Relaxed structures: Pm-3m ScPt(110) on Fm-3m TiN(100)

6 cells of ScPt(110) on 10 of TiN(100), with [001] along [01-2]; the film is strained by +1.9% and −3.9% in the plane and +1.6% along its normal. The learned potential PET-MAD placed the film on the substrate, for up to three pairs of terminations. DFT then relaxed up to 6 Å on each side of the interface, with the rest of the substrate held and the rest of the film rigid, and the same atoms of each slab alone.

The interface (60 N, 30 Pt, 30 Sc and 60 Ti atoms), relaxed in r2SCAN+rVV10:
180
Lattice="2.9929 8.9787 0 -8.9787 2.9929 0 0 0 35.84" pbc="T T F"
N -8.977 2.992 6.708
N -5.984 2.992 6.708
N -2.991 2.992 6.708
N 0.001 2.992 6.708
N -5.984 5.985 6.708
N -2.991 5.985 6.708
N 0.001 5.985 6.708
N -5.984 8.978 6.708
N -2.991 8.978 6.708
N 0.001 8.978 6.708
Ti -1.496 1.494 6.891
Ti -7.482 4.487 6.891
Ti -4.489 4.487 6.891
Ti -1.496 4.487 6.891
Ti 1.497 4.487 6.891
Ti -4.489 7.48 6.891
Ti -1.496 7.48 6.891
Ti 1.497 7.48 6.891
Ti -4.489 10.473 6.891
Ti -1.496 10.473 6.891
N -1.497 1.495 8.871
Ti -5.988 2.991 8.892
Ti -2.995 2.991 8.892
Ti -0.002 2.991 8.892
N -7.482 4.488 8.871
N -4.49 4.488 8.871
N -1.497 4.488 8.871
N 1.496 4.488 8.871
Ti -5.988 5.984 8.892
Ti -2.995 5.984 8.892
Ti -0.002 5.984 8.892
N -4.49 7.48 8.871
N -1.497 7.481 8.871
N 1.496 7.481 8.871
Ti -5.988 8.977 8.892
Ti -2.995 8.977 8.892
Ti -0.002 8.977 8.892
Ti 2.991 8.977 8.892
N -4.49 10.473 8.871
N -1.497 10.473 8.871
Ti -1.499 1.496 10.972
N -5.986 2.992 11.001
N -2.993 2.992 11.001
N 0 2.992 11.001
Ti -7.485 4.489 10.972
Ti -4.492 4.489 10.972
Ti -1.499 4.489 10.972
Ti 1.494 4.489 10.972
N -5.986 5.984 11.001
N -2.993 5.984 11.001
N 0 5.984 11.001
Ti -4.492 7.482 10.972
Ti -1.499 7.482 10.972
Ti 1.494 7.482 10.972
N -5.986 8.977 11.001
N -2.993 8.977 11.001
N 0 8.977 11.001
N 2.992 8.977 11.001
Ti -4.492 10.475 10.972
Ti -1.499 10.475 10.972
N -4.487 1.5 13.089
N -1.499 1.494 13.073
Ti -5.979 3.004 13.125
Ti -2.998 2.985 13.127
Ti 0.001 2.992 13.12
N -7.485 4.487 13.073
N -4.485 4.491 13.079
N -1.497 4.487 13.059
N 1.493 4.486 13.079
Ti -5.989 5.979 13.128
Ti -2.99 5.989 13.115
Ti 0.001 5.99 13.129
N -4.49 7.484 13.067
N -1.494 7.486 13.081
N 1.495 7.478 13.081
Ti -5.996 8.972 13.117
Ti -2.983 8.987 13.119
Ti 0 8.972 13.138
Ti 2.991 8.976 13.115
N -4.487 10.475 13.062
Ti -4.474 10.473 15.144
Ti -4.482 1.515 15.24
Ti -1.511 1.475 15.188
N -5.981 3.002 15.227
N -2.987 2.997 15.216
N -0.002 2.979 15.193
Ti -7.486 4.496 15.184
Ti -4.476 4.478 15.211
Ti -1.487 4.496 15.153
Ti 1.49 4.479 15.217
N -5.981 5.983 15.223
N -2.986 6 15.182
N -0.006 5.985 15.236
Ti 1.477 7.447 15.215
Ti -4.489 7.49 15.151
Ti -1.476 7.524 15.216
N -5.992 8.969 15.195
N -2.98 8.99 15.199
N 2.985 8.964 15.175
N 0.005 8.981 15.264
Ti -5.952 11.888 17.143
Ti -2.933 3.019 17.244
Ti -0.074 2.981 17.197
N -1.502 4.493 17.236
Ti -5.961 5.957 17.239
Ti -2.959 6.041 17.152
Ti -5.948 8.922 17.208
Ti -3.053 9.064 17.206
N -4.496 10.474 17.25
Ti -6.03 3.059 17.278
Ti -0.041 5.928 17.283
N -4.478 7.499 17.259
Ti 0.045 9.004 17.342
N -1.45 1.468 17.351
N -7.546 4.464 17.366
N -4.413 4.548 17.421
N -7.503 7.416 17.434
N 1.515 7.418 17.428
N -1.532 7.531 17.422
N -4.486 1.558 17.452
Sc 1.778 7.039 19.628
Pt -4.796 7.607 19.557
Sc -2.027 7.784 19.615
Pt -4.443 10.52 19.646
Sc -0.107 1.077 19.69
Sc -4.587 1.914 19.675
Sc -3.852 4.949 19.666
Sc -7.541 6.957 19.672
Pt -1.826 3.046 19.997
Pt -6.418 4.285 20.016
Pt -0.68 5.676 20.056
Pt 0.3 9.077 20.17
Sc -4.727 8.924 21.871
Pt -3.026 6.635 22.015
Pt 0.553 2.249 22.101
Sc -6.76 2.855 22.11
Pt -4.029 3.638 22.11
Sc -5.705 5.954 22.071
Pt 2.493 8.235 22.099
Sc -2.22 1.515 22.248
Sc -1.269 4.412 22.228
Pt 1.502 5.187 22.189
Sc -0.225 7.384 22.191
Pt -1.958 9.612 22.177
Sc 0.029 0.683 24.501
Sc -4.461 2.179 24.501
Pt -1.717 2.928 24.501
Sc 1.026 3.676 24.501
Pt -6.207 4.424 24.501
Sc -3.463 5.172 24.501
Pt -0.72 5.921 24.501
Sc 2.024 6.669 24.501
Pt -5.209 7.417 24.501
Sc -2.465 8.165 24.501
Pt 0.278 8.914 24.501
Pt -4.211 10.41 24.501
Sc -2.216 1.431 26.822
Sc -6.705 2.927 26.822
Sc -1.218 4.423 26.822
Sc -5.708 5.92 26.822
Sc -0.221 7.416 26.822
Sc -4.71 8.913 26.822
Pt 0.527 2.18 26.882
Pt -3.963 3.676 26.882
Pt 1.524 5.173 26.882
Pt -2.965 6.669 26.882
Pt 2.522 8.166 26.882
Pt -1.967 9.662 26.882
Pt -1.722 2.929 28.967
Pt -6.211 4.426 28.967
Pt -0.724 5.922 28.967
Pt -5.214 7.418 28.967
Pt 0.273 8.915 28.967
Pt -4.216 10.411 28.967
Sc 0.026 0.684 29.184
Sc -4.463 2.18 29.184
Sc 1.024 3.677 29.184
Sc -3.465 5.173 29.184
Sc 2.022 6.67 29.184
Sc -2.468 8.166 29.184

The strained slab of Pm-3m ScPt(110) alone (30 Pt and 30 Sc atoms), relaxed in r2SCAN+rVV10:
60
Lattice="2.9929 8.9787 0 -8.9787 2.9929 0 0 0 22.4" pbc="T T F"
Sc 0.034 0.702 6.46
Sc -4.456 2.198 6.46
Sc 1.031 3.694 6.46
Sc -3.458 5.191 6.46
Sc 2.029 6.687 6.46
Sc -2.46 8.184 6.46
Pt -1.713 2.946 6.702
Pt -6.202 4.443 6.702
Pt -0.715 5.939 6.702
Pt -5.204 7.436 6.702
Pt 0.283 8.932 6.702
Pt -4.207 10.429 6.702
Sc -2.211 1.45 8.848
Pt 0.533 2.198 8.786
Sc -6.7 2.946 8.848
Pt -3.956 3.694 8.786
Sc -1.213 4.442 8.848
Pt 1.531 5.191 8.786
Sc -5.703 5.939 8.848
Pt -2.959 6.687 8.786
Sc -0.216 7.435 8.848
Pt 2.528 8.184 8.786
Sc -4.705 8.932 8.848
Pt -1.961 9.68 8.786
Sc 0.028 0.703 11.201
Sc -4.461 2.2 11.201
Pt -1.718 2.948 11.201
Sc 1.026 3.696 11.201
Pt -6.207 4.444 11.201
Sc -3.463 5.193 11.201
Pt -0.72 5.941 11.201
Sc 2.023 6.689 11.201
Pt -5.209 7.437 11.201
Sc -2.466 8.186 11.201
Pt 0.278 8.934 11.201
Pt -4.212 10.43 11.201
Sc -2.217 1.451 13.522
Sc -6.706 2.947 13.522
Sc -1.219 4.444 13.522
Sc -5.708 5.94 13.522
Sc -0.221 7.437 13.522
Sc -4.711 8.933 13.522
Pt 0.526 2.2 13.582
Pt -3.963 3.697 13.582
Pt 1.524 5.193 13.582
Pt -2.966 6.689 13.582
Pt 2.522 8.186 13.582
Pt -1.968 9.682 13.582
Pt -1.723 2.95 15.667
Pt -6.212 4.446 15.667
Pt -0.725 5.942 15.667
Pt -5.214 7.439 15.667
Pt 0.273 8.935 15.667
Pt -4.217 10.432 15.667
Sc 0.026 0.704 15.884
Sc -4.464 2.201 15.884
Sc 1.023 3.697 15.884
Sc -3.466 5.194 15.884
Sc 2.021 6.69 15.884
Sc -2.468 8.186 15.884
